Relaxed crystal structures

SbPO4 (P21/m), relaxed in vdW-DF-cx:
{"group": "P2_1/m", "cell": {"a": 4.714, "b": 6.846, "c": 5.034, "beta": 96.26}, "sites": [["Sb", "2e", 0.19, 0.25, 0.1667], ["P", "2e", 0.7176, 0.25, 0.6111], ["O", "2e", 0.3853, 0.25, 0.5627], ["O", "2e", 0.8084, 0.25, 0.3201], ["O", "4f", 0.169, 0.5718, 0.2241]]}

Sb4(BO4)(PO4)3 (Cm), relaxed in vdW-DF-cx:
{"group": "Cm", "cell": {"a": 9.009, "b": 13.879, "c": 6.307, "beta": 132}, "sites": [["Sb", "2a", 0, 0, 0], ["Sb", "2a", 0.444, 0, 0.9648], ["Sb", "4b", 0.0083, 0.2258, 0.7159], ["B", "2a", 0.9316, 0, 0.4674], ["P", "2a", 0.4842, 0, 0.5644], ["P", "4b", 0.0108, 0.2426, 0.2309], ["O", "2a", 0.062, 0, 0.3941], ["O", "2a", 0.3062, 0, 0.2304], ["O", "2a", 0.6847, 0, 0.6316], ["O", "2a", 0.7315, 0, 0.2142], ["O", "4b", 0.0194, 0.1578, 0.0691], ["O", "4b", 0.216, 0.2613, 0.5321], ["O", "4b", 0.3725, 0.2892, 0.2825], ["O", "4b", 0.4319, 0.169, 0.0421], ["O", "4b", 0.463, 0.0884, 0.6892], ["O", "4b", 0.4912, 0.4215, 0.6918]]}

Sb4(BO4)(PO4)(SO4)2 (Cm), no spin, relaxed in vdW-DF-cx:
{"group": "Cm", "cell": {"a": 9.254, "b": 14.505, "c": 6.487, "beta": 131.33}, "sites": [["Sb", "2a", -0.0046, 0, 0.1209], ["Sb", "2a", 0.5, 0, 1], ["Sb", "4b", 0.0096, 0.2095, 0.7239], ["B", "2a", 0.9627, 0, 0.5274], ["P", "2a", 0.4716, 0, 0.5394], ["S", "4b", 0.0168, 0.2487, 0.247], ["O", "2a", 0.1162, 0, 0.5125], ["O", "2a", 0.2632, 0, 0.2487], ["O", "2a", 0.6131, 0, 0.4975], ["O", "2a", 0.7842, 0, 0.237], ["O", "4b", 0.043, 0.1701, 0.1227], ["O", "4b", 0.2046, 0.271, 0.529], ["O", "4b", 0.3841, 0.2835, 0.2914], ["O", "4b", 0.4325, 0.1727, 0.0594], ["O", "4b", 0.4938, 0.0837, 0.7159], ["O", "4b", 0.4834, 0.4202, 0.6901]]}

Sb4(PO4)3(SO4) (Cm), relaxed in vdW-DF-cx:
{"group": "Cm", "cell": {"a": 9.908, "b": 13.868, "c": 6.585, "beta": 130.4}, "sites": [["Sb", "2a", 0, 0, 0], ["Sb", "2a", 0.4886, 0, 0.9947], ["Sb", "4b", 0.0055, 0.2637, 0.6461], ["P", "2a", 0.4432, 0, 0.4284], ["P", "4b", 0.0587, 0.2509, 0.2067], ["O", "2a", 0.1349, 0, 0.422], ["O", "2a", 0.2584, 0, 0.1474], ["O", "2a", 0.5829, 0, 0.3927], ["O", "2a", 0.8237, 0, 0.1334], ["O", "4b", 0.0242, 0.1576, 0.0535], ["O", "4b", 0.0302, 0.334, 0.0266], ["O", "4b", 0.2504, 0.2526, 0.4882], ["O", "4b", 0.4299, 0.2367, 0.2645], ["O", "4b", 0.469, 0.0875, 0.597], ["O", "4b", 0.4896, 0.4138, 0.5659], ["S", "2a", 0.9808, 0, 0.4262]]}

Sb4SiO4(PO4)2(SO4) (Cm), no spin, relaxed in vdW-DF-cx:
{"group": "Cm", "cell": {"a": 9.42, "b": 13.934, "c": 6.534, "beta": 129.99}, "sites": [["Sb", "2a", -0.0042, 0, -0.0127], ["Sb", "2a", 0.5, 0, 1], ["Sb", "4b", 0.0222, 0.2693, 0.6665], ["Si", "2a", 0.4604, 0, 0.4386], ["P", "4b", 0.0583, 0.2504, 0.2134], ["O", "2a", 0.1001, 0, 0.3997], ["O", "2a", 0.2562, 0, 0.1389], ["O", "2a", 0.6072, 0, 0.3838], ["O", "2a", 0.7749, 0, 0.1468], ["O", "4b", 0.0114, 0.159, 0.0487], ["O", "4b", 0.0459, 0.3349, 0.0469], ["O", "4b", 0.2519, 0.2446, 0.5013], ["O", "4b", 0.4211, 0.2325, 0.2666], ["O", "4b", 0.4941, 0.0885, 0.6289], ["O", "4b", 0.4751, 0.4141, 0.5814], ["S", "2a", 0.9571, 0, 0.437]]}

Sb4(TeO4)(PO4)3 (Cm), relaxed in vdW-DF-cx:
{"group": "Cm", "cell": {"a": 9.332, "b": 13.794, "c": 6.792, "beta": 127.87}, "sites": [["Sb", "2a", 0, 0, 0], ["Sb", "2a", 0.4657, 0, 0.9623], ["Sb", "4b", 0.015, 0.2564, 0.6314], ["P", "2a", 0.4429, 0, 0.4044], ["P", "4b", 0.0576, 0.2505, 0.2025], ["O", "2a", 0.0898, 0, 0.3555], ["O", "2a", 0.261, 0, 0.1306], ["O", "2a", 0.5843, 0, 0.3492], ["O", "2a", 0.717, 0, 0.0521], ["O", "4b", 0.014, 0.3394, 0.0362], ["O", "4b", 0.0405, 0.1032, 0.6588], ["O", "4b", 0.0418, 0.1606, 0.0579], ["O", "4b", 0.2462, 0.2608, 0.4719], ["O", "4b", 0.4224, 0.2572, 0.2666], ["O", "4b", 0.4604, 0.0885, 0.553], ["Te", "2a", 0.9219, 0, 0.4252]]}

Sb4O(NO3)(PO4)3 (Cm), relaxed in vdW-DF-cx:
{"group": "Cm", "cell": {"a": 9.096, "b": 14.078, "c": 6.509, "beta": 127.57}, "sites": [["Sb", "2a", 0, 0, 0], ["Sb", "2a", 0.4323, 0, 0.0279], ["Sb", "4b", 0.4485, 0.2291, 0.3913], ["P", "2a", 0.5033, 0, 0.6054], ["P", "4b", 0.4118, 0.2481, 0.8369], ["O", "2a", 0.1831, 0, 0.9148], ["O", "2a", 0.3491, 0, 0.6409], ["O", "2a", 0.695, 0, 0.8623], ["O", "2a", 0.8211, 0, 0.5814], ["O", "4b", 0.0506, 0.2761, 0.7788], ["O", "4b", 0.2213, 0.2531, 0.5532], ["O", "4b", 0.4155, 0.1681, 0.0038], ["O", "4b", 0.4326, 0.4231, 0.4082], ["O", "4b", 0.463, 0.341, 0.9872], ["O", "4b", 0.4665, 0.0845, 0.4206], ["N", "2a", 0.9018, 0, 0.4651]]}

Sb4(CO4)(PO4)3 (Cm), relaxed in vdW-DF-cx:
{"group": "Cm", "cell": {"a": 9.257, "b": 13.643, "c": 6.329, "beta": 130.22}, "sites": [["Sb", "2a", 0, 0, 0], ["Sb", "2a", 0.4745, 0, 0.0381], ["Sb", "4b", 0.0009, 0.27, 0.6839], ["C", "2a", 0.4463, 0, 0.4772], ["P", "2a", 0.9461, 0, 0.4688], ["P", "4b", 0.0324, 0.248, 0.2265], ["O", "2a", 0.0836, 0, 0.4074], ["O", "2a", 0.2759, 0, 0.1872], ["O", "2a", 0.5889, 0, 0.4555], ["O", "2a", 0.7448, 0, 0.1792], ["O", "4b", 0.0151, 0.3378, 0.0609], ["O", "4b", 0.2263, 0.2446, 0.5266], ["O", "4b", 0.3841, 0.2454, 0.2662], ["O", "4b", 0.4549, 0.0797, 0.6192], ["O", "4b", 0.4817, 0.4114, 0.651], ["O", "4b", 0.4988, 0.3396, 0.0478]]}

Sb4(AsO4)(PO4)3 (Cm), relaxed in vdW-DF-cx:
{"group": "Cm", "cell": {"a": 9.469, "b": 13.774, "c": 6.593, "beta": 129.59}, "sites": [["Sb", "2a", 0, 0, 0], ["Sb", "2a", 0.4906, 0, 0.0062], ["Sb", "4b", 0.017, 0.2532, 0.6668], ["As", "2a", 0.956, 0, 0.4486], ["P", "2a", 0.4535, 0, 0.4443], ["P", "4b", 0.0597, 0.2494, 0.2262], ["O", "2a", 0.1096, 0, 0.3957], ["O", "2a", 0.2666, 0, 0.1539], ["O", "2a", 0.5967, 0, 0.3982], ["O", "2a", 0.7507, 0, 0.1338], ["O", "4b", 0.0295, 0.3397, 0.0648], ["O", "4b", 0.0343, 0.1617, 0.062], ["O", "4b", 0.2504, 0.2498, 0.5119], ["O", "4b", 0.4209, 0.2536, 0.2799], ["O", "4b", 0.4758, 0.0887, 0.6028], ["O", "4b", 0.4895, 0.4058, 0.6384]]}

Sb4P3O16Se (Cm), relaxed in vdW-DF-cx:
{"group": "Cm", "cell": {"a": 9.229, "b": 13.778, "c": 6.678, "beta": 127.86}, "sites": [["Sb", "2a", 0, 0, 0], ["Sb", "2a", 0.4874, 0, 0.971], ["Sb", "4b", 0.0217, 0.2569, 0.6374], ["P", "2a", 0.4551, 0, 0.4142], ["P", "4b", 0.0625, 0.2505, 0.2038], ["O", "2a", 0.1037, 0, 0.3754], ["O", "2a", 0.2685, 0, 0.1417], ["O", "2a", 0.5983, 0, 0.3607], ["O", "2a", 0.7404, 0, 0.0658], ["O", "4b", 0.0282, 0.3383, 0.0371], ["O", "4b", 0.0361, 0.0963, 0.6515], ["O", "4b", 0.0428, 0.1597, 0.0567], ["O", "4b", 0.2511, 0.2569, 0.4812], ["O", "4b", 0.4226, 0.252, 0.2632], ["O", "4b", 0.4768, 0.0883, 0.5715], ["Se", "2a", 0.9485, 0, 0.4411]]}
